Relaxed point defects in Ga5AsAlSb5 (P3m1)

Each is one defect in a periodic cell, named by the atoms that it adds and removes. Nearby atoms may have rearranged, and its site needn't be the most stable one. Unless it was free, the lattice is the bulk crystal's, which may come from another functional.

One As vacancy (Al7As6Ga35Sb35, charge -3), loosely relaxed in r2SCAN+rVV10:
83
Lattice="8.5019 7.3628 0 10.6273 -3.6814 0 4.2509 0 -21.047" pbc="T T T"
As 8.536 2.401 -18.655
As 12.736 2.497 -18.652
As 17.022 2.47 -18.657
As 14.865 6.06 -18.66
As 10.534 -1.231 -18.642
As 21.169 2.391 -18.642
Ga 14.827 -1.266 -18.543
Al 12.659 -2.488 -18.064
Al 6.382 1.185 -18.101
Al 14.871 1.25 -18.094
Al 10.65 1.225 -17.974
Al 19.093 1.168 -17.974
Al 12.701 4.926 -17.984
Al 16.97 4.896 -17.963
Sb 12.725 -2.472 -15.316
Sb 6.352 1.219 -15.339
Sb 10.609 1.224 -15.265
Sb 14.85 1.222 -15.34
Sb 19.103 1.212 -15.265
Sb 12.73 4.907 -15.272
Sb 16.976 4.897 -15.261
Ga 10.612 -1.257 -14.352
Ga 14.851 -1.248 -14.389
Ga 8.455 2.418 -14.344
Ga 12.743 2.43 -14.346
Ga 16.957 2.416 -14.348
Ga 10.597 6.118 -14.337
Ga 14.849 6.135 -14.349
Sb 6.371 -1.232 -11.682
Sb 10.628 -1.234 -11.691
Sb 14.88 -1.234 -11.708
Sb 8.499 2.446 -11.678
Sb 12.759 2.448 -11.677
Sb 17 2.441 -11.682
Sb 10.626 6.126 -11.671
Ga 12.762 -2.441 -10.751
Ga 17.009 4.916 -10.754
Ga 6.376 1.237 -10.735
Ga 10.635 1.236 -10.747
Ga 14.886 1.228 -10.73
Ga 8.502 4.918 -10.729
Ga 12.76 4.918 -10.725
Sb 12.755 -2.436 -8.096
Sb 6.382 1.229 -8.075
Sb 10.628 1.227 -8.095
Sb 14.889 1.235 -8.071
Sb 8.505 4.915 -8.07
Sb 12.763 4.922 -8.067
Sb 17.017 4.918 -8.099
Ga 6.398 -1.244 -7.118
Ga 10.626 -1.238 -7.118
Ga 14.877 -1.241 -7.135
Ga 8.506 2.442 -7.13
Ga 12.743 2.441 -7.143
Ga 17.007 2.464 -7.119
Ga 10.628 6.145 -7.133
Sb 6.466 -1.228 -4.472
Sb 10.679 -1.212 -4.481
Sb 4.276 2.459 -4.496
Sb 8.559 2.457 -4.486
Sb 12.775 2.456 -4.501
Sb 17.05 2.514 -4.472
Sb 10.671 6.176 -4.489
Ga 6.416 1.257 -3.585
Ga 14.931 1.259 -3.594
Ga 8.547 4.937 -3.584
Ga 12.809 4.938 -3.612
Ga 10.675 1.251 -3.459
Ga 8.591 -2.399 -3.389
Ga 2.173 1.266 -3.448
Sb 6.377 1.222 -0.955
Sb 14.866 1.23 -0.962
Sb 8.505 4.944 -0.95
Sb 12.754 4.9 -0.984
Sb 10.587 0.944 -0.825
Sb 1.865 1.387 -0.816
Sb 8.813 -2.259 -0.725
Ga 6.438 -1.316 -0.099
Ga 4.184 2.386 -0.107
Ga 8.557 2.441 -0.11
Ga 12.646 2.406 -0.113
Ga 16.961 2.545 -0.101
Ga 10.65 6.22 -0.113

One As vacancy (Al7As6Ga35Sb35, charge -1), loosely relaxed in r2SCAN+rVV10:
83
Lattice="8.5019 7.3628 0 10.6273 -3.6814 0 4.2509 0 -21.047" pbc="T T T"
Ga 14.882 -1.254 -18.57
As 10.593 -1.23 -18.638
As 8.533 2.407 -18.636
As 21.207 2.384 -18.636
As 12.74 2.496 -18.645
As 17.028 2.46 -18.648
As 14.904 6.047 -18.648
Al 6.398 1.147 -18.05
Al 12.704 -2.507 -18.045
Al 14.866 1.248 -18.049
Al 10.662 1.225 -17.943
Al 19.101 1.171 -17.949
Al 12.735 4.913 -17.946
Al 17.009 4.88 -17.947
Sb 12.758 -2.466 -15.316
Sb 6.373 1.22 -15.318
Sb 14.869 1.226 -15.318
Sb 19.123 1.221 -15.256
Sb 12.758 4.904 -15.255
Sb 17.001 4.899 -15.257
Sb 10.626 1.225 -15.249
Ga 10.637 -1.258 -14.352
Ga 14.875 -1.241 -14.373
Ga 8.475 2.428 -14.334
Ga 12.761 2.431 -14.329
Ga 16.978 2.422 -14.337
Ga 10.627 6.124 -14.339
Ga 14.874 6.134 -14.337
Sb 6.377 -1.229 -11.677
Sb 10.637 -1.234 -11.693
Sb 14.885 -1.229 -11.702
Sb 8.499 2.447 -11.672
Sb 17.001 2.439 -11.675
Sb 12.767 2.452 -11.667
Sb 10.636 6.127 -11.674
Ga 12.769 -2.442 -10.769
Ga 10.639 1.238 -10.766
Ga 17.014 4.917 -10.773
Ga 6.375 1.239 -10.737
Ga 14.887 1.227 -10.724
Ga 8.51 4.923 -10.743
Ga 12.766 4.922 -10.726
Sb 12.751 -2.439 -8.114
Sb 6.357 1.241 -8.071
Sb 10.616 1.24 -8.114
Sb 14.876 1.236 -8.056
Sb 8.502 4.922 -8.081
Sb 12.761 4.926 -8.063
Sb 17.002 4.919 -8.117
Ga 10.619 -1.233 -7.191
Ga 8.491 2.448 -7.163
Ga 12.726 2.446 -7.152
Ga 10.62 6.152 -7.153
Ga 6.396 -1.231 -7.133
Ga 14.846 -1.237 -7.126
Ga 17.003 2.467 -7.144
Sb 10.627 -1.202 -4.552
Sb 6.416 -1.24 -4.474
Sb 4.197 2.439 -4.47
Sb 8.497 2.444 -4.516
Sb 12.713 2.44 -4.501
Sb 17.006 2.482 -4.485
Sb 10.627 6.171 -4.5
Ga 6.356 1.244 -3.598
Ga 14.869 1.242 -3.603
Ga 8.508 4.907 -3.608
Ga 12.759 4.916 -3.62
Ga 8.567 -2.421 -3.472
Ga 12.684 -2.428 -3.458
Ga 10.598 1.231 -3.483
Sb 6.334 1.261 -0.968
Sb 14.867 1.286 -0.973
Sb 8.573 4.906 -0.976
Sb 12.81 4.917 -0.994
Sb 8.851 -2.307 -0.811
Sb 10.576 0.894 -0.848
Sb 1.771 1.384 -0.804
Ga 6.497 -1.223 -0.054
Ga 8.575 2.442 -0.076
Ga 12.651 2.438 -0.071
Ga 17.074 2.504 -0.053
Ga 10.695 6.239 -0.075
Ga 4.164 2.48 -0.046

One As vacancy (Al7As6Ga35Sb35, charge -2, atomic moments summing to 0.6 μB), loosely relaxed in r2SCAN+rVV10:
83
Lattice="8.5019 7.3628 0 10.6273 -3.6814 0 4.2509 0 -21.047" pbc="T T T"
As 17.04 2.472 -18.652
As 14.901 6.062 -18.653
As 10.58 -1.222 -18.642
As 8.554 2.409 -18.641
As 21.204 2.396 -18.641
As 12.758 2.503 -18.647
Ga 14.887 -1.249 -18.543
Al 12.707 -2.484 -18.066
Al 6.413 1.174 -18.064
Al 14.888 1.257 -18.064
Al 10.676 1.233 -17.958
Al 19.113 1.176 -17.961
Al 12.734 4.927 -17.964
Al 17.007 4.895 -17.955
Sb 12.755 -2.462 -15.322
Sb 6.378 1.223 -15.319
Sb 10.629 1.227 -15.256
Sb 14.872 1.231 -15.324
Sb 19.124 1.221 -15.258
Sb 12.756 4.91 -15.262
Sb 17.001 4.903 -15.257
Ga 10.639 -1.256 -14.351
Ga 14.874 -1.24 -14.381
Ga 8.48 2.429 -14.334
Ga 12.761 2.435 -14.336
Ga 16.979 2.424 -14.338
Ga 10.623 6.129 -14.341
Ga 14.874 6.137 -14.338
Sb 6.374 -1.231 -11.675
Sb 10.634 -1.234 -11.691
Sb 14.883 -1.231 -11.705
Sb 8.501 2.447 -11.671
Sb 17.002 2.44 -11.674
Sb 12.764 2.453 -11.671
Sb 10.632 6.128 -11.674
Ga 12.766 -2.441 -10.76
Ga 10.639 1.237 -10.756
Ga 17.012 4.916 -10.762
Ga 6.375 1.239 -10.735
Ga 14.884 1.227 -10.727
Ga 8.509 4.921 -10.734
Ga 12.761 4.921 -10.724
Sb 12.745 -2.441 -8.106
Sb 6.36 1.235 -8.072
Sb 10.613 1.229 -8.105
Sb 14.872 1.232 -8.064
Sb 8.498 4.916 -8.075
Sb 12.749 4.919 -8.064
Sb 17.003 4.915 -8.107
Ga 10.616 -1.238 -7.157
Ga 6.383 -1.241 -7.135
Ga 14.849 -1.242 -7.128
Ga 8.491 2.442 -7.146
Ga 12.723 2.437 -7.146
Ga 16.995 2.46 -7.138
Ga 10.616 6.148 -7.14
Sb 6.413 -1.238 -4.484
Sb 10.636 -1.215 -4.519
Sb 4.21 2.44 -4.478
Sb 8.509 2.443 -4.501
Sb 12.719 2.437 -4.498
Sb 17.007 2.483 -4.487
Sb 10.629 6.168 -4.49
Ga 6.366 1.246 -3.595
Ga 14.88 1.245 -3.602
Ga 8.509 4.915 -3.601
Ga 12.764 4.918 -3.618
Ga 8.55 -2.421 -3.465
Ga 10.614 1.228 -3.467
Ga 12.718 -2.427 -3.442
Sb 6.35 1.246 -0.963
Sb 14.869 1.26 -0.97
Sb 8.545 4.923 -0.967
Sb 12.788 4.904 -0.989
Sb 8.806 -2.297 -0.812
Sb 10.581 0.905 -0.828
Sb 1.811 1.392 -0.791
Ga 6.465 -1.259 -0.077
Ga 4.168 2.437 -0.072
Ga 8.567 2.439 -0.093
Ga 12.648 2.416 -0.092
Ga 17.025 2.517 -0.078
Ga 10.679 6.23 -0.095

One Sb vacancy (Al7As7Ga35Sb34, charge -3), loosely relaxed in r2SCAN+rVV10:
83
Lattice="8.5019 7.3628 0 10.6273 -3.6814 0 4.2509 0 -21.047" pbc="T T T"
Ga 8.509 2.473 -21
As 10.623 -1.228 -18.628
As 14.885 -1.233 -18.633
As 12.742 2.445 -18.634
As 17 2.447 -18.624
As 21.25 2.443 -18.625
As 14.88 6.128 -18.629
As 8.506 2.453 -18.531
Al 12.751 -2.454 -17.924
Al 6.375 1.223 -17.897
Al 10.633 1.225 -17.882
Al 14.875 1.233 -17.917
Al 19.126 1.24 -17.88
Al 12.751 4.906 -17.907
Al 17.005 4.91 -17.905
Sb 12.749 -2.452 -15.227
Sb 6.377 1.229 -15.208
Sb 10.632 1.228 -15.188
Sb 14.877 1.238 -15.222
Sb 19.129 1.241 -15.185
Sb 12.75 4.912 -15.204
Sb 17.009 4.919 -15.205
Ga 14.868 -1.235 -14.284
Ga 14.874 6.124 -14.253
Ga 10.633 -1.242 -14.241
Ga 8.497 2.447 -14.25
Ga 12.752 2.443 -14.24
Ga 16.992 2.449 -14.246
Ga 10.628 6.135 -14.24
Sb 6.395 -1.226 -11.602
Sb 10.66 -1.238 -11.588
Sb 14.895 -1.219 -11.649
Sb 12.762 2.447 -11.587
Sb 8.506 2.467 -11.597
Sb 17 2.453 -11.593
Sb 10.645 6.163 -11.586
Ga 6.378 1.248 -10.656
Ga 10.626 1.238 -10.655
Ga 8.518 4.942 -10.652
Ga 12.772 4.924 -10.659
Ga 17.032 4.923 -10.654
Ga 12.809 -2.414 -10.607
Ga 14.889 1.228 -10.634
Sb 12.945 -2.35 -7.958
Sb 14.869 1.095 -7.994
Sb 10.618 1.237 -8.009
Sb 6.256 1.314 -8.019
Sb 8.524 4.946 -8.003
Sb 12.792 4.931 -8.017
Sb 17.057 4.914 -8.009
Ga 10.722 -1.262 -7.098
Ga 6.429 -1.171 -7.137
Ga 8.448 2.44 -7.138
Ga 12.781 2.444 -7.132
Ga 16.949 2.429 -7.119
Ga 10.659 6.197 -7.109
Ga 4.313 2.459 -6.356
Sb 6.441 -1.173 -4.483
Sb 16.788 2.3 -4.471
Sb 8.194 2.434 -4.494
Sb 12.707 2.352 -4.486
Sb 10.693 6.309 -4.459
Sb 10.911 -1.346 -4.446
Ga 14.658 0.477 -3.87
Ga 5.621 1.386 -3.866
Ga 10.445 1.177 -3.715
Ga 2.955 1.601 -3.697
Ga 12.78 4.861 -3.708
Ga 8.474 4.96 -3.679
Ga 8.578 -2.54 -3.647
Sb 14.855 1.189 -1.074
Sb 6.306 1.273 -1.087
Sb 8.494 -2.444 -0.976
Sb 10.593 1.248 -1.018
Sb 2.191 1.272 -1.025
Sb 8.497 4.938 -0.993
Sb 12.76 4.898 -1.007
Ga 6.349 -1.171 -0.09
Ga 10.65 -1.233 -0.095
Ga 8.443 2.443 -0.097
Ga 12.769 2.416 -0.083
Ga 16.943 2.425 -0.083
Ga 10.64 6.161 -0.09

One Sb vacancy (Al7As7Ga35Sb34, charge +1), loosely relaxed in r2SCAN+rVV10:
83
Lattice="8.5019 7.3628 0 10.6273 -3.6814 0 4.2509 0 -21.047" pbc="T T T"
Ga 8.483 2.453 -20.923
As 10.63 -1.223 -18.609
As 14.889 -1.239 -18.593
As 17.016 2.435 -18.616
As 21.249 2.441 -18.608
As 12.758 2.45 -18.591
As 14.894 6.136 -18.607
As 8.505 2.448 -18.487
Al 12.755 -2.455 -17.903
Al 6.376 1.221 -17.858
Al 10.643 1.227 -17.863
Al 14.891 1.227 -17.891
Al 19.134 1.238 -17.864
Al 12.759 4.916 -17.901
Al 17.014 4.907 -17.909
Sb 12.739 -2.456 -15.208
Sb 6.362 1.217 -15.177
Sb 10.629 1.22 -15.183
Sb 14.877 1.232 -15.2
Sb 19.126 1.233 -15.187
Sb 12.745 4.91 -15.214
Sb 16.993 4.908 -15.22
Ga 10.604 -1.251 -14.279
Ga 14.857 -1.24 -14.285
Ga 8.492 2.44 -14.281
Ga 12.745 2.445 -14.279
Ga 16.997 2.449 -14.28
Ga 10.624 6.122 -14.279
Ga 14.864 6.105 -14.273
Sb 6.381 -1.247 -11.617
Sb 10.601 -1.23 -11.625
Sb 14.867 -1.23 -11.627
Sb 8.505 2.464 -11.625
Sb 12.743 2.463 -11.627
Sb 17.013 2.47 -11.627
Sb 10.642 6.123 -11.626
Ga 12.735 -2.445 -10.744
Ga 6.386 1.234 -10.744
Ga 10.63 1.239 -10.717
Ga 14.885 1.253 -10.748
Ga 8.51 4.935 -10.712
Ga 12.766 4.92 -10.689
Ga 17.001 4.92 -10.66
Sb 12.685 -2.463 -8.074
Sb 6.456 1.209 -8.066
Sb 10.629 1.258 -8.064
Sb 14.895 1.35 -8.08
Sb 8.525 4.96 -8.056
Sb 12.763 4.92 -8.03
Sb 16.996 4.932 -8
Ga 14.881 -1.199 -7.631
Ga 6.358 -1.237 -7.064
Ga 10.605 -1.184 -7.107
Ga 8.524 2.508 -7.131
Ga 12.723 2.451 -7.093
Ga 17.04 2.46 -7.075
Ga 10.655 6.134 -7.089
Sb 10.7 -1.304 -4.479
Sb 12.798 2.257 -4.468
Sb 16.844 2.301 -4.453
Sb 8.452 2.574 -4.497
Sb 10.765 6.304 -4.461
Sb 6.375 -1.026 -4.44
Ga 8.45 -2.52 -3.554
Ga 13.084 -2.143 -3.589
Ga 14.827 0.402 -3.648
Ga 10.522 1.184 -3.591
Ga 6.11 1.587 -3.576
Ga 12.833 4.821 -3.609
Ga 8.529 5.068 -3.581
Sb 14.872 1.145 -1.013
Sb 2.166 1.247 -0.951
Sb 10.582 1.214 -0.95
Sb 12.763 4.861 -0.959
Sb 8.497 -2.475 -0.928
Sb 6.327 1.262 -0.936
Sb 8.516 4.93 -0.949
Ga 6.356 -1.237 -0.042
Ga 10.632 -1.247 -0.023
Ga 12.748 2.385 -0.049
Ga 16.977 2.403 -0.038
Ga 8.48 2.462 -0.019
Ga 10.653 6.121 -0.038

One Sb vacancy (Al7As7Ga35Sb34, charge -1), loosely relaxed in r2SCAN+rVV10:
83
Lattice="8.5019 7.3628 0 10.6273 -3.6814 0 4.2509 0 -21.047" pbc="T T T"
Ga 8.508 2.427 -20.992
As 17.032 2.398 -18.671
As 21.234 2.401 -18.668
As 10.629 -1.257 -18.604
As 14.891 -1.271 -18.622
As 12.754 2.42 -18.602
As 14.891 6.094 -18.606
As 8.508 2.437 -18.533
Al 12.753 -2.492 -17.933
Al 6.385 1.199 -17.892
Al 10.633 1.206 -17.87
Al 14.9 1.205 -17.92
Al 19.136 1.215 -17.864
Al 12.743 4.893 -17.905
Al 17.016 4.87 -17.906
Sb 12.747 -2.458 -15.233
Sb 6.372 1.238 -15.206
Sb 10.614 1.233 -15.177
Sb 14.878 1.249 -15.22
Sb 19.13 1.245 -15.169
Sb 12.742 4.934 -15.198
Sb 17 4.92 -15.201
Ga 10.633 -1.244 -14.254
Ga 14.861 -1.229 -14.305
Ga 12.738 2.459 -14.271
Ga 8.477 2.452 -14.236
Ga 16.992 2.458 -14.25
Ga 10.622 6.149 -14.224
Ga 14.869 6.146 -14.247
Sb 14.875 -1.182 -11.651
Sb 6.388 -1.157 -11.577
Sb 10.66 -1.209 -11.587
Sb 8.468 2.484 -11.57
Sb 12.726 2.496 -11.619
Sb 17.009 2.502 -11.598
Sb 10.643 6.207 -11.563
Ga 10.608 1.269 -10.679
Ga 14.869 1.283 -10.735
Ga 8.521 4.966 -10.67
Ga 12.776 4.961 -10.683
Ga 17.021 4.978 -10.668
Ga 12.81 -2.361 -10.584
Ga 6.322 1.32 -10.585
Sb 14.867 1.363 -8.103
Sb 8.531 -2.325 -8.021
Sb 10.588 1.306 -8.03
Sb 8.532 5.019 -8.025
Sb 12.776 5.028 -8.039
Sb 12.879 -2.262 -7.896
Sb 6.248 1.422 -7.89
Ga 12.715 2.551 -7.174
Ga 17.003 2.555 -7.163
Ga 10.665 -1.162 -7.065
Ga 6.387 -1.109 -7.095
Ga 8.467 2.538 -7.084
Ga 10.658 6.258 -7.109
Ga 14.856 -0.866 -6.628
Sb 12.67 2.271 -4.552
Sb 6.455 -1.181 -4.457
Sb 8.193 2.38 -4.45
Sb 16.911 2.357 -4.533
Sb 10.736 6.089 -4.469
Sb 10.935 -1.4 -4.435
Ga 14.803 0.573 -4.279
Ga 10.439 1.1 -3.65
Ga 12.879 4.745 -3.65
Ga 8.608 -2.518 -3.584
Ga 2.839 1.238 -3.598
Ga 5.656 1.312 -3.627
Ga 8.481 4.882 -3.617
Sb 14.874 1.042 -1.275
Sb 2.188 1.189 -0.968
Sb 6.334 1.199 -0.983
Sb 10.587 1.175 -0.987
Sb 12.776 4.821 -0.984
Sb 8.514 4.884 -0.964
Sb 8.495 -2.52 -0.944
Ga 10.639 -1.298 -0.065
Ga 12.806 2.313 -0.148
Ga 16.92 2.323 -0.137
Ga 6.357 -1.259 -0.044
Ga 8.471 2.412 -0.047
Ga 10.655 6.08 -0.045

One Sb vacancy (Al7As7Ga35Sb34, charge -2, atomic moments summing to 0.6 μB), loosely relaxed in r2SCAN+rVV10:
83
Lattice="8.5019 7.3628 0 10.6273 -3.6814 0 4.2509 0 -21.047" pbc="T T T"
Ga 8.507 2.448 -20.988
As 14.892 -1.258 -18.63
As 10.629 -1.249 -18.619
As 12.753 2.428 -18.62
As 17.019 2.417 -18.642
As 21.246 2.418 -18.639
As 14.889 6.104 -18.62
As 8.51 2.438 -18.526
Al 12.755 -2.476 -17.927
Al 6.383 1.205 -17.894
Al 10.637 1.21 -17.878
Al 14.889 1.213 -17.918
Al 19.135 1.222 -17.87
Al 12.752 4.895 -17.906
Al 17.014 4.886 -17.906
Sb 12.748 -2.449 -15.229
Sb 6.373 1.238 -15.206
Sb 10.623 1.235 -15.186
Sb 14.878 1.249 -15.22
Sb 19.13 1.248 -15.177
Sb 12.747 4.927 -15.201
Sb 17.004 4.927 -15.204
Ga 14.864 -1.226 -14.294
Ga 12.743 2.456 -14.258
Ga 16.993 2.461 -14.251
Ga 10.633 -1.235 -14.247
Ga 8.488 2.454 -14.246
Ga 10.625 6.147 -14.233
Ga 14.872 6.14 -14.248
Sb 14.883 -1.186 -11.651
Sb 6.389 -1.175 -11.587
Sb 10.657 -1.208 -11.587
Sb 8.488 2.486 -11.586
Sb 12.74 2.486 -11.606
Sb 17.01 2.495 -11.6
Sb 10.644 6.194 -11.575
Ga 10.618 1.267 -10.662
Ga 14.881 1.276 -10.701
Ga 8.517 4.964 -10.66
Ga 12.773 4.955 -10.667
Ga 17.024 4.966 -10.658
Ga 12.806 -2.377 -10.603
Ga 6.349 1.302 -10.623
Sb 14.87 1.244 -8.069
Sb 8.537 -2.382 -8.011
Sb 10.604 1.285 -8.013
Sb 6.266 1.374 -7.955
Sb 8.524 4.993 -8.013
Sb 12.781 4.991 -8.024
Sb 12.903 -2.298 -7.934
Ga 12.754 2.507 -7.153
Ga 10.686 -1.203 -7.084
Ga 6.404 -1.131 -7.108
Ga 8.462 2.504 -7.099
Ga 16.971 2.496 -7.13
Ga 10.653 6.239 -7.112
Ga 14.897 -1.024 -6.527
Sb 6.437 -1.157 -4.461
Sb 12.726 2.28 -4.522
Sb 16.819 2.322 -4.495
Sb 8.203 2.406 -4.461
Sb 10.719 6.178 -4.464
Sb 10.907 -1.374 -4.442
Ga 14.744 0.384 -4.1
Ga 10.462 1.145 -3.677
Ga 5.633 1.379 -3.719
Ga 12.84 4.779 -3.683
Ga 8.461 4.931 -3.651
Ga 8.576 -2.533 -3.617
Ga 2.859 1.385 -3.646
Sb 14.865 1.104 -1.177
Sb 8.496 -2.498 -0.96
Sb 2.193 1.22 -0.993
Sb 6.318 1.229 -1.024
Sb 10.597 1.203 -0.998
Sb 12.77 4.847 -0.999
Sb 8.502 4.906 -0.98
Ga 10.643 -1.277 -0.084
Ga 6.356 -1.228 -0.071
Ga 8.462 2.421 -0.075
Ga 12.796 2.353 -0.106
Ga 16.926 2.358 -0.099
Ga 10.65 6.107 -0.071

One Ga vacancy (Al7As7Ga34Sb35, charge -3), loosely relaxed in r2SCAN+rVV10:
83
Lattice="8.5019 7.3628 0 10.6273 -3.6814 0 4.2509 0 -21.047" pbc="T T T"
Ga 10.623 -1.235 -21.037
Ga 16.997 2.446 -21.043
Ga 21.25 2.446 -21.043
Ga 12.748 2.451 -21.033
As 10.633 -1.23 -18.565
As 14.884 -1.23 -18.584
As 8.507 2.455 -18.578
As 12.761 2.454 -18.561
As 17.011 2.45 -18.569
As 21.262 2.453 -18.569
As 14.888 6.133 -18.582
Al 12.763 -2.446 -17.831
Al 6.382 1.234 -17.838
Al 10.628 1.236 -17.83
Al 14.887 1.227 -17.829
Al 19.137 1.23 -17.827
Al 12.766 4.921 -17.828
Al 17.008 4.914 -17.825
Sb 12.759 -2.447 -15.17
Sb 6.367 1.23 -15.194
Sb 10.601 1.23 -15.17
Sb 14.871 1.206 -15.166
Sb 19.116 1.205 -15.165
Sb 12.759 4.923 -15.166
Sb 16.985 4.917 -15.158
Ga 12.738 2.442 -14.262
Ga 10.623 -1.247 -14.231
Ga 16.988 2.441 -14.23
Ga 10.608 6.121 -14.244
Ga 14.868 6.134 -14.153
Ga 14.871 -1.253 -14.144
Ga 8.48 2.43 -14.145
Sb 10.651 -1.221 -11.59
Sb 16.995 2.427 -11.586
Sb 12.761 2.463 -11.626
Sb 10.637 6.13 -11.604
Sb 15.196 -1.423 -11.525
Sb 6.411 -0.889 -11.533
Sb 8.182 2.257 -11.526
Ga 12.867 -2.381 -10.785
Ga 14.857 1.094 -10.808
Ga 10.533 1.337 -10.81
Ga 8.531 4.787 -10.812
Ga 12.889 4.978 -10.808
Ga 16.926 4.955 -10.813
Sb 6.373 1.241 -8.337
Sb 12.773 -2.441 -8.097
Sb 14.862 1.204 -8.112
Sb 10.607 1.26 -8.11
Sb 8.502 4.888 -8.116
Sb 12.783 4.93 -8.112
Sb 16.986 4.931 -8.118
Ga 10.625 -1.228 -7.226
Ga 6.375 -1.13 -7.204
Ga 4.33 2.394 -7.194
Ga 8.408 2.396 -7.206
Ga 16.992 2.448 -7.24
Ga 12.746 2.455 -7.208
Ga 10.62 6.116 -7.219
Sb 17.006 2.45 -4.555
Sb 6.381 -1.222 -4.532
Sb 10.633 -1.231 -4.544
Sb 4.264 2.446 -4.525
Sb 8.497 2.443 -4.535
Sb 12.761 2.451 -4.537
Sb 10.632 6.123 -4.539
Ga 8.507 -2.443 -3.617
Ga 12.764 -2.446 -3.616
Ga 6.388 1.238 -3.581
Ga 10.633 1.242 -3.614
Ga 14.891 1.235 -3.61
Ga 8.505 4.913 -3.615
Ga 12.769 4.919 -3.608
Sb 8.5 -2.446 -0.953
Sb 2.124 1.239 -0.956
Sb 10.624 1.24 -0.951
Sb 8.501 4.916 -0.951
Sb 6.379 1.236 -0.93
Sb 14.879 1.239 -0.948
Sb 12.755 4.919 -0.945
Ga 10.619 -1.232 -0.007
Ga 4.244 2.451 0
Ga 10.62 6.129 -0.005

One Ga vacancy (Al7As7Ga34Sb35, charge -2, atomic moments summing to 0.6 μB), loosely relaxed in r2SCAN+rVV10:
83
Lattice="8.5019 7.3628 0 10.6273 -3.6814 0 4.2509 0 -21.047" pbc="T T T"
Ga 10.625 -1.236 -21.04
Ga 12.749 2.451 -21.036
As 10.636 -1.232 -18.565
As 14.884 -1.23 -18.592
As 8.504 2.454 -18.584
As 12.759 2.453 -18.561
As 17.009 2.45 -18.574
As 21.261 2.451 -18.569
As 14.888 6.13 -18.591
Al 6.38 1.231 -17.867
Al 12.768 -2.447 -17.839
Al 10.624 1.235 -17.843
Al 14.886 1.226 -17.844
Al 19.133 1.228 -17.841
Al 12.767 4.92 -17.84
Al 17.009 4.914 -17.841
Sb 12.771 -2.442 -15.165
Sb 6.366 1.222 -15.221
Sb 10.606 1.237 -15.169
Sb 14.873 1.213 -15.173
Sb 19.123 1.217 -15.167
Sb 12.773 4.927 -15.168
Sb 17 4.92 -15.169
Ga 12.741 2.449 -14.263
Ga 10.634 -1.239 -14.239
Ga 14.893 -1.244 -14.164
Ga 8.467 2.433 -14.192
Ga 16.99 2.45 -14.242
Ga 10.623 6.124 -14.249
Ga 14.888 6.135 -14.167
Sb 10.679 -1.244 -11.597
Sb 6.429 -0.872 -11.55
Sb 8.167 2.286 -11.571
Sb 16.954 2.447 -11.597
Sb 12.716 2.457 -11.623
Sb 10.636 6.089 -11.608
Sb 15.232 -1.408 -11.544
Ga 12.887 -2.44 -10.754
Ga 14.826 1.089 -10.783
Ga 10.495 1.278 -10.763
Ga 8.464 4.808 -10.765
Ga 12.894 4.963 -10.776
Ga 16.928 4.953 -10.78
Sb 6.372 1.246 -8.352
Sb 12.783 -2.442 -8.088
Sb 14.861 1.203 -8.102
Sb 10.595 1.263 -8.09
Sb 8.492 4.892 -8.094
Sb 12.793 4.932 -8.099
Sb 16.986 4.933 -8.103
Ga 10.63 -1.226 -7.214
Ga 6.385 -1.109 -7.188
Ga 4.344 2.4 -7.176
Ga 8.397 2.401 -7.185
Ga 12.75 2.459 -7.2
Ga 16.984 2.457 -7.218
Ga 10.627 6.118 -7.213
Sb 6.381 -1.217 -4.526
Sb 10.636 -1.231 -4.541
Sb 4.269 2.444 -4.517
Sb 8.493 2.445 -4.527
Sb 12.759 2.451 -4.535
Sb 17.004 2.454 -4.544
Sb 10.633 6.123 -4.54
Ga 8.507 -2.44 -3.616
Ga 12.765 -2.448 -3.617
Ga 6.388 1.237 -3.569
Ga 10.632 1.242 -3.614
Ga 14.889 1.235 -3.608
Ga 8.504 4.915 -3.614
Ga 12.769 4.919 -3.609
Sb 8.5 -2.448 -0.954
Sb 2.126 1.236 -0.96
Sb 10.624 1.24 -0.953
Sb 8.5 4.915 -0.953
Sb 6.381 1.235 -0.925
Sb 14.879 1.237 -0.949
Sb 12.759 4.917 -0.948
Ga 10.619 -1.233 -0.018
Ga 4.244 2.45 -0.008
Ga 12.746 2.445 -0.004
Ga 16.999 2.446 0
Ga 10.622 6.125 -0.016
